Relaxed structures from a DFT study of the reaction O-H* + (O)2Si(SiCl3)Cl* → (O)3Si(SiCl3)* + HCl (later ligand exchange; following O-H* + Si2Cl6 → O-Si(SiCl3)Cl2* + HCl and then O-H* + O-Si(SiCl3)Cl2* → (O)2Si(SiCl3)Cl* + HCl; the grafted Si is bonded to two O of the surface; SiCl3 = trichlorosilyl) on amorphous SiO2 with 4.1 OH per nm²

They can include metastable forms and reference structures, such as a clean host or a free molecule. Learned potentials proposed many of the starting structures, and made any amorphous part.

A slab (Cl5H11O60Si31), relaxed in r2SCAN+rVV10 with the first 34 atoms held:
107
Lattice="12.0481 0 0 -0.1842 12.0409 0 0 0 25" pbc="T T F"
H 6.495 8.504 6
H 1.397 2.37 6.221
H 5.891 4.253 6.189
H 11.44 11.547 6.235
O 0.269 11.591 6.618
O 0.771 2.226 6.933
O 8.161 3.645 7.092
H 10.633 4.226 7.212
Si 6.606 3.958 7.436
Si 6.571 8.685 7.449
Si 0.771 0.764 7.654
O 7.192 10.182 7.744
H 2.94 4.14 7.884
Si 9.444 3.98 8.027
O 5.941 2.668 8.148
O 7.549 7.546 8.092
O 5.076 8.57 8.086
O 2.237 0.405 8.21
O 6.488 5.182 8.481
O 9.145 0.083 8.704
O 11.695 0.874 8.784
O 9.067 5.368 8.81
O 3.884 10.753 8.875
O 9.703 2.679 8.951
Si 7.654 6.183 8.968
Si 7.948 10.878 9.001
Si 3.326 0.06 9.347
Si 10.2 1.178 9.301
Si 4.285 9.267 9.312
O 8.806 9.659 9.647
O 2.968 8.441 9.835
O 6.863 11.426 10.101
O 5.329 9.28 10.562
O 2.308 11.819 10.685
Si 3.025 4.291 9.322
O 3.047 5.888 9.444
O 4.473 1.161 9.659
Si 5.367 2.511 9.666
O 4.386 3.741 9.993
O 1.807 3.585 10.126
O 7.333 6.419 10.541
Si 2.862 7.014 10.553
O 6.535 2.625 10.797
O 10.351 1.098 10.902
O 1.405 6.768 11.225
Si 9.173 9.493 11.222
O 11.748 3.267 11.543
O 10.647 10.046 11.496
Si 1.316 3.294 11.644
O 4.127 7.03 11.582
O 9.053 3.198 11.729
O 9.017 7.971 11.705
Si 7.086 11.508 11.713
Si 10.455 2.374 11.904
Si 4.972 8.394 11.916
O 7.968 0.874 12.036
Si 7.627 2.451 11.983
Si 7.69 7.079 11.969
Si 1.986 0.275 12.129
O 8.124 10.348 12.106
O 1.971 1.908 12.198
O 0.291 11.831 12.339
O 6.406 7.946 12.509
O 1.738 4.559 12.603
Si 1.169 6.088 12.676
O 5.829 11.399 12.735
Si 11.397 10.618 12.802
O 4.008 9.242 12.893
O 8.04 6.043 13.158
O 11.69 6.04 13.239
O 0.212 9.361 13.335
O 2.692 11.566 13.257
O 10.681 1.873 13.413
O 7.168 2.818 13.492
O 1.886 7.157 13.682
O 10.358 11.262 13.882
Si 3.327 10.248 13.969
Si 1.08 8.434 14.335
Si 5.875 11.403 14.392
Si 10.3 0.723 14.484
Si 8.372 6.461 14.708
O 8.731 0.946 14.822
Cl 4.192 5.01 14.845
Si 11.421 6.245 14.844
H 7.608 8.672 14.832
O 6.193 0.866 14.947
Si 7.415 1.929 14.854
O 8.348 8.05 14.911
O 2.243 9.428 14.874
O 7.058 10.423 14.929
O 4.498 10.774 14.937
H 7.954 10.778 14.896
O 9.87 6.014 15.134
O -0.018 7.701 15.302
Cl 2.916 1.988 15.391
H 6.443 5.642 15.522
O 0.214 5.093 15.633
O 7.392 5.597 15.691
O 11.248 0.804 15.784
H 7.508 3.854 16.015
O 7.478 2.886 16.129
Si 3.23 3.813 16.216
H 11.293 1.605 16.312
Si 1.179 4.724 16.868
Cl 4.412 3.65 17.855
Cl 0.238 3.291 17.992
Cl 1.543 6.355 18.026

A slab (Cl4H10O60Si31), relaxed in r2SCAN+rVV10 with the first 34 atoms held:
105
Lattice="12.0481 0 0 -0.1842 12.0409 0 0 0 25" pbc="T T F"
H 6.495 8.504 6
H 1.397 2.37 6.221
H 5.891 4.253 6.189
H 11.44 11.547 6.235
O 0.269 11.591 6.618
O 0.771 2.226 6.933
O 8.161 3.645 7.092
H 10.633 4.226 7.212
Si 6.606 3.958 7.436
Si 6.571 8.685 7.449
Si 0.771 0.764 7.654
O 7.192 10.182 7.744
H 2.94 4.14 7.884
Si 9.444 3.98 8.027
O 5.941 2.668 8.148
O 7.549 7.546 8.092
O 5.076 8.57 8.086
O 2.237 0.405 8.21
O 6.488 5.182 8.481
O 9.145 0.083 8.704
O 11.695 0.874 8.784
O 9.067 5.368 8.81
O 3.884 10.753 8.875
O 9.703 2.679 8.951
Si 7.654 6.183 8.968
Si 7.948 10.878 9.001
Si 3.326 0.06 9.347
Si 10.2 1.178 9.301
Si 4.285 9.267 9.312
O 8.806 9.659 9.647
O 2.968 8.441 9.835
O 6.863 11.426 10.101
O 5.329 9.28 10.562
O 2.308 11.819 10.685
Si 3.043 4.288 9.311
O 3.064 5.885 9.413
O 4.463 1.165 9.653
Si 5.357 2.509 9.657
O 4.406 3.754 9.991
O 1.845 3.53 10.094
O 7.325 6.401 10.536
Si 2.852 7.002 10.526
O 6.511 2.584 10.794
O 10.344 1.113 10.898
O 1.37 6.717 11.132
Si 9.129 9.504 11.26
O 11.742 3.316 11.421
O 9.002 3.24 11.616
Si 1.311 3.274 11.601
O 4.105 7.021 11.567
O 9.001 7.965 11.673
O 10.533 10.109 11.747
Si 7.048 11.524 11.715
Si 10.427 2.467 11.788
Si 4.968 8.372 11.91
Si 7.617 2.455 11.958
Si 7.687 7.058 11.966
Si 1.973 0.23 12.143
O 7.965 0.876 12.072
O 8.031 10.325 12.119
O 1.89 1.869 12.201
O 0.308 11.726 12.404
O 1.756 4.538 12.545
O 6.399 7.922 12.494
Si 1.145 6.057 12.597
O 5.777 11.451 12.723
O 4.028 9.224 12.906
Si 11.34 10.658 13.037
O 8.054 6.027 13.144
O 11.684 5.937 13.186
O 10.613 2.039 13.309
O 2.693 11.524 13.263
O 7.176 2.864 13.466
O 1.848 7.191 13.533
O -0.022 9.339 13.69
Si 3.313 10.198 13.984
O 10.496 11.542 14.16
Si 1.033 8.313 14.405
Si 5.843 11.428 14.378
Si 10.349 1.062 14.539
Si 8.335 6.511 14.697
Si 7.38 2.004 14.834
Si 11.388 5.966 14.802
O 8.408 8.119 14.785
H 7.629 8.691 14.823
H 7.954 10.819 14.836
O 6.202 0.901 14.919
O 2.227 9.341 14.862
O 7.053 10.488 14.916
O 4.482 10.776 14.942
O 8.784 1.169 14.961
O 9.826 6.002 15.095
O 11.908 4.522 15.398
O 0.136 7.31 15.368
Cl 3.028 2.225 15.547
O 11.28 1.757 15.686
O 7.229 5.912 15.695
H 7.116 4.952 15.759
O 7.285 3.1 16.027
Si 11.775 3.185 16.325
H 7.785 2.95 16.833
Si 1.865 2.779 17.133
Cl 10.423 3.615 17.817
Cl 2.64 4.467 17.966
Cl 1.858 1.276 18.506

A slab (Cl4H10O60Si31), relaxed in r2SCAN+rVV10 with the first 34 atoms held:
105
Lattice="12.0481 0 0 -0.1842 12.0409 0 0 0 25" pbc="T T F"
H 6.495 8.504 6
H 1.397 2.37 6.221
H 5.891 4.253 6.189
H 11.44 11.547 6.235
O 0.269 11.591 6.618
O 0.771 2.226 6.933
O 8.161 3.645 7.092
H 10.633 4.226 7.212
Si 6.606 3.958 7.436
Si 6.571 8.685 7.449
Si 0.771 0.764 7.654
O 7.192 10.182 7.744
H 2.94 4.14 7.884
Si 9.444 3.98 8.027
O 5.941 2.668 8.148
O 7.549 7.546 8.092
O 5.076 8.57 8.086
O 2.237 0.405 8.21
O 6.488 5.182 8.481
O 9.145 0.083 8.704
O 11.695 0.874 8.784
O 9.067 5.368 8.81
O 3.884 10.753 8.875
O 9.703 2.679 8.951
Si 7.654 6.183 8.968
Si 7.948 10.878 9.001
Si 3.326 0.06 9.347
Si 10.2 1.178 9.301
Si 4.285 9.267 9.312
O 8.806 9.659 9.647
O 2.968 8.441 9.835
O 6.863 11.426 10.101
O 5.329 9.28 10.562
O 2.308 11.819 10.685
Si 3.038 4.281 9.311
O 3.042 5.878 9.422
O 4.463 1.165 9.652
Si 5.359 2.509 9.66
O 4.404 3.756 9.989
O 1.841 3.509 10.082
O 7.321 6.403 10.538
Si 2.841 7.004 10.528
O 6.51 2.586 10.798
O 10.345 1.111 10.897
O 1.356 6.739 11.138
Si 9.129 9.51 11.261
O 11.732 3.319 11.412
O 8.999 3.236 11.627
Si 1.3 3.27 11.589
O 4.1 7.019 11.564
O 8.996 7.969 11.679
Si 7.045 11.522 11.717
Si 10.424 2.461 11.793
O 10.529 10.11 11.759
Si 4.956 8.375 11.906
Si 7.612 2.449 11.971
Si 7.678 7.07 11.96
Si 1.973 0.23 12.144
O 7.966 0.871 12.061
O 8.02 10.316 12.116
O 1.875 1.868 12.201
O 0.317 11.708 12.403
O 1.75 4.545 12.516
O 6.385 7.918 12.504
Si 1.138 6.059 12.596
O 5.776 11.444 12.728
O 4.01 9.22 12.896
Si 11.338 10.66 13.05
O 11.682 5.931 13.2
O 8.044 6.05 13.154
O 10.633 2.033 13.309
O 2.702 11.535 13.267
O 7.168 2.855 13.472
O 1.847 7.182 13.543
O -0.03 9.329 13.697
Si 3.312 10.202 13.983
O 10.51 11.547 14.174
Si 1.031 8.312 14.409
Si 5.85 11.428 14.384
Si 10.334 1.069 14.547
Si 8.384 6.513 14.689
Si 11.415 5.947 14.823
O 8.422 8.11 14.84
H 7.705 8.759 14.759
O 6.199 0.888 14.939
O 8.762 1.141 14.92
Si 7.364 2.016 14.872
O 2.226 9.341 14.86
O 7.08 10.489 14.901
O 4.497 10.744 14.938
H 7.936 10.928 14.977
Cl 3.326 3.154 15.102
O 9.844 5.977 15.112
O 11.948 4.516 15.414
O 0.142 7.306 15.38
O 11.243 1.78 15.7
O 7.356 5.742 15.704
H 6.452 6.063 15.751
H 7.326 3.968 15.997
O 7.283 3.003 16.121
Si 11.952 3.133 16.292
Si 2.142 2.538 16.651
Cl 2.27 0.504 16.786
Cl 11.023 3.54 18.059
Cl 2.854 3.37 18.367

A slab (Cl4H10O60Si31), relaxed in r2SCAN+rVV10 with the first 34 atoms held:
105
Lattice="12.0481 0 0 -0.1842 12.0409 0 0 0 25" pbc="T T F"
H 6.495 8.504 6
H 1.397 2.37 6.221
H 5.891 4.253 6.189
H 11.44 11.547 6.235
O 0.269 11.591 6.618
O 0.771 2.226 6.933
O 8.161 3.645 7.092
H 10.633 4.226 7.212
Si 6.606 3.958 7.436
Si 6.571 8.685 7.449
Si 0.771 0.764 7.654
O 7.192 10.182 7.744
H 2.94 4.14 7.884
Si 9.444 3.98 8.027
O 5.941 2.668 8.148
O 7.549 7.546 8.092
O 5.076 8.57 8.086
O 2.237 0.405 8.21
O 6.488 5.182 8.481
O 9.145 0.083 8.704
O 11.695 0.874 8.784
O 9.067 5.368 8.81
O 3.884 10.753 8.875
O 9.703 2.679 8.951
Si 7.654 6.183 8.968
Si 7.948 10.878 9.001
Si 3.326 0.06 9.347
Si 10.2 1.178 9.301
Si 4.285 9.267 9.312
O 8.806 9.659 9.647
O 2.968 8.441 9.835
O 6.863 11.426 10.101
O 5.329 9.28 10.562
O 2.308 11.819 10.685
Si 3.041 4.287 9.311
O 3.062 5.885 9.418
O 4.464 1.164 9.652
Si 5.358 2.508 9.658
O 4.401 3.752 9.99
O 1.836 3.535 10.087
O 7.326 6.4 10.54
Si 2.848 7.004 10.528
O 6.512 2.585 10.791
O 10.35 1.115 10.897
O 1.363 6.727 11.134
Si 9.128 9.512 11.261
O 11.734 3.327 11.417
O 9 3.242 11.612
Si 1.301 3.281 11.594
O 4.102 7.024 11.569
O 8.997 7.972 11.684
Si 7.047 11.527 11.716
Si 10.424 2.469 11.79
O 10.529 10.115 11.757
Si 4.959 8.379 11.91
Si 7.617 2.452 11.959
Si 7.677 7.071 11.961
Si 1.972 0.237 12.141
O 7.972 0.875 12.057
O 8.021 10.32 12.117
O 1.88 1.874 12.187
O 0.313 11.722 12.407
O 1.748 4.547 12.536
O 6.391 7.927 12.5
Si 1.141 6.065 12.599
O 5.778 11.457 12.726
O 4.02 9.233 12.901
Si 11.335 10.67 13.049
O 11.684 5.945 13.202
O 8.043 6.057 13.165
O 10.617 2.046 13.31
O 2.699 11.542 13.265
O 7.174 2.863 13.457
O 1.847 7.2 13.534
O -0.031 9.343 13.7
Si 3.315 10.213 13.982
O 10.501 11.557 14.169
Si 1.035 8.325 14.407
Si 5.846 11.447 14.383
Si 10.332 1.079 14.547
Si 8.371 6.544 14.687
Si 11.41 5.972 14.823
H 7.68 8.766 14.768
O 6.201 0.908 14.933
O 8.764 1.161 14.937
Si 7.367 2.035 14.861
O 8.415 8.139 14.868
O 2.228 9.355 14.859
O 7.071 10.506 14.905
O 4.491 10.772 14.94
H 7.938 10.927 14.953
O 9.841 6.032 15.116
Cl 3.16 2.673 15.158
O 11.917 4.532 15.417
O 0.153 7.319 15.383
O 7.257 5.798 15.631
O 11.263 1.779 15.693
H 7.208 4.009 15.887
O 7.291 3.058 16.084
Si 11.87 3.166 16.32
H 7.133 6.168 16.508
Si 2.039 2.707 16.864
Cl 2.203 0.896 17.783
Cl 10.767 3.583 17.986
Cl 2.769 4.16 18.095

A slab (Cl4H10O60Si31), relaxed in r2SCAN+rVV10 with the first 34 atoms held:
105
Lattice="12.0481 0 0 -0.1842 12.0409 0 0 0 25" pbc="T T F"
H 6.495 8.504 6
H 1.397 2.37 6.221
H 5.891 4.253 6.189
H 11.44 11.547 6.236
O 0.269 11.59 6.618
O 0.771 2.226 6.933
O 8.161 3.645 7.092
H 10.634 4.226 7.212
Si 6.606 3.958 7.436
Si 6.571 8.685 7.449
Si 0.771 0.764 7.654
O 7.192 10.182 7.744
H 2.94 4.14 7.884
Si 9.444 3.98 8.027
O 5.941 2.668 8.148
O 7.549 7.546 8.092
O 5.076 8.57 8.086
O 2.237 0.405 8.21
O 6.488 5.182 8.481
O 9.145 0.083 8.704
O 11.695 0.874 8.784
O 9.067 5.368 8.81
O 3.884 10.753 8.875
O 9.703 2.679 8.951
Si 7.654 6.183 8.968
Si 7.948 10.878 9
Si 3.326 0.06 9.346
Si 10.2 1.178 9.301
Si 4.285 9.267 9.312
O 8.806 9.659 9.647
O 2.968 8.441 9.835
O 6.863 11.426 10.101
O 5.329 9.28 10.562
O 2.308 11.819 10.685
Si 3.04 4.283 9.311
O 3.051 5.881 9.421
O 4.463 1.165 9.652
Si 5.358 2.508 9.658
O 4.404 3.754 9.99
O 1.841 3.518 10.084
O 7.326 6.399 10.54
Si 2.845 7.004 10.528
O 6.514 2.584 10.789
O 10.348 1.114 10.897
O 1.359 6.735 11.134
Si 9.128 9.511 11.262
O 11.734 3.324 11.411
O 9 3.24 11.621
Si 1.301 3.275 11.591
O 4.101 7.021 11.567
O 8.996 7.971 11.685
Si 7.046 11.525 11.716
Si 10.425 2.466 11.79
O 10.526 10.116 11.761
Si 4.958 8.376 11.909
Si 7.614 2.45 11.96
Si 7.678 7.069 11.962
Si 1.974 0.233 12.143
O 7.971 0.873 12.057
O 8.019 10.317 12.117
O 1.876 1.872 12.199
O 0.316 11.716 12.407
O 1.747 4.548 12.522
O 6.39 7.923 12.501
Si 1.138 6.064 12.595
O 5.777 11.454 12.727
O 4.013 9.227 12.896
Si 11.335 10.669 13.052
O 11.682 5.939 13.201
O 8.048 6.054 13.163
O 10.63 2.044 13.309
O 2.704 11.54 13.265
O 7.161 2.858 13.457
O 1.843 7.195 13.535
O -0.034 9.341 13.702
Si 3.315 10.208 13.982
O 10.503 11.559 14.172
Si 1.032 8.322 14.406
Si 5.849 11.438 14.383
Si 10.33 1.081 14.547
Si 8.378 6.531 14.688
Si 11.416 5.961 14.823
H 7.699 8.758 14.771
O 6.196 0.899 14.937
O 8.758 1.157 14.923
Si 7.358 2.029 14.859
O 8.429 8.126 14.876
O 2.227 9.35 14.859
O 7.08 10.502 14.901
O 4.498 10.754 14.938
H 7.942 10.933 14.954
Cl 3.342 3.159 15.099
O 9.846 6.007 15.116
O 11.942 4.529 15.419
O 0.146 7.317 15.38
O 7.259 5.789 15.628
O 11.237 1.791 15.702
H 7.21 4.001 15.894
O 7.287 3.049 16.086
Si 11.958 3.141 16.287
H 7.112 6.177 16.494
Si 2.148 2.533 16.631
Cl 2.256 0.496 16.746
Cl 11.052 3.541 18.071
Cl 2.865 3.329 18.364

A slab (Cl4H10O60Si31), relaxed in r2SCAN+rVV10 with the first 34 atoms held:
105
Lattice="12.0481 0 0 -0.1842 12.0409 0 0 0 27.5" pbc="T T F"
H 6.495 8.504 6
H 1.397 2.37 6.221
H 5.891 4.253 6.189
H 11.44 11.547 6.236
O 0.269 11.59 6.618
O 0.771 2.226 6.933
O 8.161 3.645 7.092
H 10.634 4.226 7.212
Si 6.606 3.958 7.436
Si 6.571 8.685 7.449
Si 0.771 0.764 7.654
O 7.192 10.182 7.744
H 2.94 4.14 7.884
Si 9.444 3.98 8.027
O 5.941 2.668 8.148
O 7.549 7.546 8.092
O 5.076 8.57 8.086
O 2.237 0.405 8.21
O 6.488 5.182 8.481
O 9.145 0.083 8.704
O 11.695 0.874 8.784
O 9.067 5.368 8.81
O 3.884 10.753 8.875
O 9.703 2.679 8.951
Si 7.654 6.183 8.968
Si 7.948 10.878 9
Si 3.326 0.06 9.346
Si 10.2 1.178 9.301
Si 4.285 9.267 9.312
O 8.806 9.659 9.647
O 2.968 8.441 9.835
O 6.863 11.426 10.101
O 5.329 9.28 10.562
O 2.308 11.819 10.685
Si 3.04 4.283 9.311
O 3.051 5.881 9.421
O 4.463 1.165 9.652
Si 5.358 2.508 9.658
O 4.403 3.754 9.99
O 1.841 3.518 10.084
O 7.326 6.399 10.54
Si 2.845 7.004 10.528
O 6.513 2.584 10.789
O 10.348 1.114 10.897
O 1.359 6.735 11.134
Si 9.127 9.511 11.262
O 11.733 3.324 11.412
O 8.999 3.24 11.619
Si 1.301 3.275 11.591
O 4.101 7.021 11.567
O 8.996 7.97 11.684
Si 7.046 11.526 11.716
Si 10.424 2.466 11.79
O 10.527 10.113 11.761
Si 4.958 8.376 11.909
Si 7.615 2.45 11.96
Si 7.677 7.068 11.962
Si 1.973 0.233 12.143
O 7.971 0.874 12.057
O 8.019 10.318 12.117
O 1.876 1.872 12.199
O 0.315 11.715 12.405
O 1.747 4.549 12.522
O 6.39 7.923 12.501
Si 1.139 6.065 12.595
O 5.777 11.455 12.726
O 4.014 9.228 12.896
Si 11.335 10.668 13.052
O 11.683 5.941 13.202
O 8.047 6.054 13.164
O 10.626 2.043 13.309
O 2.702 11.54 13.266
O 7.162 2.859 13.456
O 1.845 7.196 13.535
O -0.032 9.34 13.704
Si 3.315 10.208 13.982
O 10.503 11.557 14.172
Si 1.034 8.322 14.408
Si 5.848 11.441 14.383
Si 10.327 1.078 14.546
Si 8.378 6.536 14.688
Si 11.416 5.963 14.823
H 7.697 8.762 14.769
O 6.193 0.903 14.936
O 8.755 1.153 14.922
Si 7.359 2.029 14.859
O 8.429 8.132 14.871
O 2.229 9.35 14.86
O 7.079 10.505 14.902
O 4.498 10.756 14.938
H 7.941 10.936 14.953
Cl 3.321 3.164 15.117
O 9.846 6.014 15.117
O 11.936 4.527 15.417
O 0.152 7.314 15.383
O 7.261 5.795 15.631
O 11.234 1.789 15.701
H 7.211 4.001 15.894
O 7.293 3.05 16.085
Si 11.943 3.143 16.29
H 7.127 6.177 16.503
Si 2.131 2.545 16.654
Cl 2.253 0.51 16.788
Cl 11.009 3.549 18.059
Cl 2.829 3.371 18.381

A slab (Cl3H9O60Si31), relaxed in r2SCAN+rVV10 with the first 34 atoms held:
103
Lattice="12.0481 0 0 -0.1842 12.0409 0 0 0 27.5" pbc="T T F"
H 6.495 8.504 6
H 1.397 2.37 6.221
H 5.891 4.253 6.189
H 11.44 11.547 6.236
O 0.269 11.59 6.618
O 0.771 2.226 6.933
O 8.161 3.645 7.092
H 10.634 4.226 7.212
Si 6.606 3.958 7.436
Si 6.571 8.685 7.449
Si 0.771 0.764 7.654
O 7.192 10.182 7.744
H 2.94 4.14 7.884
Si 9.444 3.98 8.027
O 5.941 2.668 8.148
O 7.549 7.546 8.092
O 5.076 8.57 8.086
O 2.237 0.405 8.21
O 6.488 5.182 8.481
O 9.145 0.083 8.704
O 11.695 0.874 8.784
O 9.067 5.368 8.81
O 3.884 10.753 8.875
O 9.703 2.679 8.951
Si 7.654 6.183 8.968
Si 7.948 10.878 9
Si 3.326 0.06 9.346
Si 10.2 1.178 9.301
Si 4.285 9.267 9.312
O 8.806 9.659 9.647
O 2.968 8.441 9.835
O 6.863 11.426 10.101
O 5.329 9.28 10.562
O 2.308 11.819 10.685
Si 3.036 4.282 9.319
O 3.017 5.876 9.48
O 4.47 1.17 9.667
Si 5.363 2.521 9.656
O 4.41 3.766 9.986
O 1.865 3.469 10.088
O 7.304 6.384 10.535
Si 2.823 7.021 10.57
O 6.555 2.675 10.75
O 10.41 1.109 10.885
O 1.361 6.739 11.228
Si 9.096 9.489 11.273
O 11.778 3.339 11.445
Si 1.341 3.246 11.604
O 4.063 7.081 11.623
O 9.105 3.249 11.678
O 8.946 7.953 11.696
Si 7.071 11.579 11.719
Si 10.508 2.427 11.814
O 10.519 10.002 11.797
O 8.055 0.92 11.861
Si 7.68 2.483 11.885
Si 4.953 8.419 11.933
Si 7.631 7.047 11.966
Si 1.947 0.197 12.133
O 8.013 10.345 12.13
O 1.856 1.828 12.223
O 0.312 11.599 12.295
O 1.838 4.499 12.534
O 6.373 7.938 12.488
Si 1.205 5.999 12.673
O 5.876 11.678 12.827
O 4.125 9.325 12.979
Si 11.439 10.508 13.022
O 7.929 6.032 13.177
O 10.8 1.884 13.292
O 11.759 5.819 13.282
O 2.633 11.516 13.285
O 7.211 2.799 13.402
O 1.961 7.078 13.631
O 0.105 9.184 13.636
Si 3.34 10.266 14.044
O 10.735 11.381 14.235
O 8.774 0.748 14.484
Si 10.391 0.858 14.457
Si 1.139 8.218 14.464
Si 5.859 11.632 14.495
Si 7.696 1.952 14.706
Si 8.19 6.576 14.713
Si 11.238 6.025 14.823
O 9.792 6.656 14.893
O 7.811 8.112 14.947
H 6.95 8.532 14.905
O 2.303 9.308 14.901
H 7.832 10.608 14.869
O 4.428 11.034 14.973
O 6.372 1.086 15.125
O 6.894 10.533 15.059
O 0.22 7.206 15.424
O 11.032 4.493 15.468
O 8.558 3.048 15.612
H 7.64 4.675 15.736
O 10.833 1.735 15.773
O 7.453 5.621 15.778
Si 10.177 3.219 16.099
Si 10.141 3.543 18.396
Cl 9.674 5.486 18.788
Cl 8.741 2.322 19.234
Cl 11.97 3.115 19.183

A slab (Cl3H9O60Si31), relaxed in r2SCAN+rVV10 with the first 34 atoms held:
103
Lattice="12.0481 0 0 -0.1842 12.0409 0 0 0 27.5" pbc="T T F"
H 6.495 8.504 6
H 1.397 2.37 6.221
H 5.891 4.253 6.189
H 11.44 11.547 6.236
O 0.269 11.59 6.618
O 0.771 2.226 6.933
O 8.161 3.645 7.092
H 10.634 4.226 7.212
Si 6.606 3.958 7.436
Si 6.571 8.685 7.449
Si 0.771 0.764 7.654
O 7.192 10.182 7.744
H 2.94 4.14 7.884
Si 9.444 3.98 8.027
O 5.941 2.668 8.148
O 7.549 7.546 8.092
O 5.076 8.57 8.086
O 2.237 0.405 8.21
O 6.488 5.182 8.481
O 9.145 0.083 8.704
O 11.695 0.874 8.784
O 9.067 5.368 8.81
O 3.884 10.753 8.875
O 9.703 2.679 8.951
Si 7.654 6.183 8.968
Si 7.948 10.878 9
Si 3.326 0.06 9.346
Si 10.2 1.178 9.301
Si 4.285 9.267 9.312
O 8.806 9.659 9.647
O 2.968 8.441 9.835
O 6.863 11.426 10.101
O 5.329 9.28 10.562
O 2.308 11.819 10.685
Si 3.037 4.282 9.319
O 3.018 5.876 9.479
O 4.47 1.169 9.667
Si 5.364 2.521 9.656
O 4.41 3.766 9.986
O 1.865 3.469 10.088
O 7.304 6.384 10.535
Si 2.824 7.021 10.569
O 6.555 2.675 10.75
O 10.41 1.108 10.885
O 1.362 6.739 11.226
Si 9.096 9.489 11.273
O 11.777 3.338 11.445
Si 1.341 3.246 11.604
O 4.063 7.081 11.623
O 9.105 3.249 11.679
O 8.945 7.953 11.696
Si 7.071 11.578 11.719
Si 10.508 2.426 11.814
O 10.519 10.002 11.797
O 8.055 0.919 11.86
Si 7.68 2.482 11.885
Si 4.952 8.418 11.933
Si 7.631 7.047 11.966
Si 1.947 0.197 12.133
O 8.013 10.345 12.13
O 1.856 1.828 12.223
O 0.312 11.598 12.295
O 1.837 4.499 12.534
O 6.373 7.938 12.488
Si 1.205 6 12.671
O 5.875 11.677 12.827
O 4.124 9.325 12.978
Si 11.439 10.508 13.022
O 7.928 6.031 13.177
O 10.801 1.884 13.292
O 11.757 5.823 13.278
O 2.632 11.516 13.285
O 7.21 2.798 13.403
O 1.961 7.078 13.629
O 0.105 9.184 13.635
Si 3.339 10.266 14.044
O 10.735 11.38 14.235
O 8.773 0.747 14.483
Si 10.391 0.858 14.457
Si 1.138 8.217 14.463
Si 5.859 11.63 14.495
Si 7.695 1.95 14.705
Si 8.189 6.573 14.714
Si 11.237 6.025 14.82
O 9.791 6.657 14.893
H 6.943 8.523 14.914
O 2.303 9.307 14.9
H 7.83 10.594 14.861
O 7.806 8.108 14.951
O 4.427 11.034 14.973
O 6.372 1.084 15.125
O 6.892 10.53 15.059
O 0.22 7.205 15.422
O 11.032 4.491 15.459
O 8.557 3.046 15.612
H 7.642 4.669 15.733
O 10.831 1.735 15.774
O 7.453 5.615 15.776
Si 10.176 3.219 16.097
Si 10.146 3.585 18.388
Cl 9.716 5.547 18.726
Cl 11.972 3.154 19.181
Cl 8.73 2.413 19.267

A slab (Cl3H9O60Si31), relaxed in r2SCAN+rVV10 with the first 34 atoms held:
103
Lattice="12.0481 0 0 -0.1842 12.0409 0 0 0 27.5" pbc="T T F"
H 6.495 8.504 6
H 1.397 2.37 6.221
H 5.891 4.253 6.189
H 11.44 11.547 6.236
O 0.269 11.59 6.618
O 0.771 2.226 6.933
O 8.161 3.645 7.092
H 10.634 4.226 7.212
Si 6.606 3.958 7.436
Si 6.571 8.685 7.449
Si 0.771 0.764 7.654
O 7.192 10.182 7.744
H 2.94 4.14 7.884
Si 9.444 3.98 8.027
O 5.941 2.668 8.148
O 7.549 7.546 8.092
O 5.076 8.57 8.086
O 2.237 0.405 8.21
O 6.488 5.182 8.481
O 9.145 0.083 8.704
O 11.695 0.874 8.784
O 9.067 5.368 8.81
O 3.884 10.753 8.875
O 9.703 2.679 8.951
Si 7.654 6.183 8.968
Si 7.948 10.878 9
Si 3.326 0.06 9.346
Si 10.2 1.178 9.301
Si 4.285 9.267 9.312
O 8.806 9.659 9.647
O 2.968 8.441 9.835
O 6.863 11.426 10.101
O 5.329 9.28 10.562
O 2.308 11.819 10.685
Si 3.036 4.282 9.32
O 3.011 5.875 9.483
O 4.469 1.17 9.667
Si 5.364 2.521 9.657
O 4.411 3.767 9.985
O 1.867 3.467 10.092
O 7.301 6.379 10.535
Si 2.82 7.022 10.572
O 6.556 2.673 10.75
O 10.414 1.105 10.885
O 1.357 6.743 11.232
Si 9.1 9.491 11.271
O 11.777 3.336 11.446
Si 1.34 3.244 11.606
O 4.061 7.082 11.625
O 9.108 3.248 11.672
O 8.952 7.95 11.676
Si 7.076 11.581 11.719
Si 10.508 2.424 11.815
O 10.525 10 11.795
O 8.06 0.921 11.858
Si 7.683 2.483 11.885
Si 4.955 8.416 11.932
Si 7.638 7.051 11.958
Si 1.953 0.195 12.136
O 8.016 10.344 12.127
O 1.856 1.827 12.226
O 0.322 11.59 12.307
O 1.826 4.5 12.538
O 6.376 7.935 12.485
Si 1.195 6 12.674
O 5.883 11.683 12.832
O 4.131 9.324 12.979
Si 11.439 10.501 13.024
O 7.953 6.046 13.176
O 10.8 1.882 13.294
O 11.746 5.831 13.288
O 2.648 11.521 13.288
O 7.219 2.805 13.399
O 1.957 7.072 13.635
O 0.101 9.176 13.643
Si 3.351 10.267 14.045
O 10.73 11.372 14.234
O 8.776 0.751 14.491
Si 10.395 0.852 14.458
Si 1.14 8.215 14.468
Si 5.869 11.655 14.5
Si 7.714 1.984 14.713
Si 8.212 6.642 14.683
Si 11.263 5.988 14.848
O 8.041 8.236 14.776
H 7.222 8.745 14.781
O 2.307 9.308 14.898
H 7.867 10.78 14.945
O 9.783 6.521 15.014
O 4.447 11.029 14.974
O 6.386 1.106 15.13
O 6.934 10.573 15.063
O 0.221 7.201 15.432
O 11.136 4.444 15.478
O 8.613 3.048 15.599
O 7.273 5.765 15.663
O 10.866 1.71 15.777
Si 10.21 3.201 16.077
H 7.462 5.782 16.605
Si 10.089 3.589 18.361
Cl 9.157 5.407 18.631
Cl 11.929 3.695 19.224
Cl 8.982 2.154 19.292
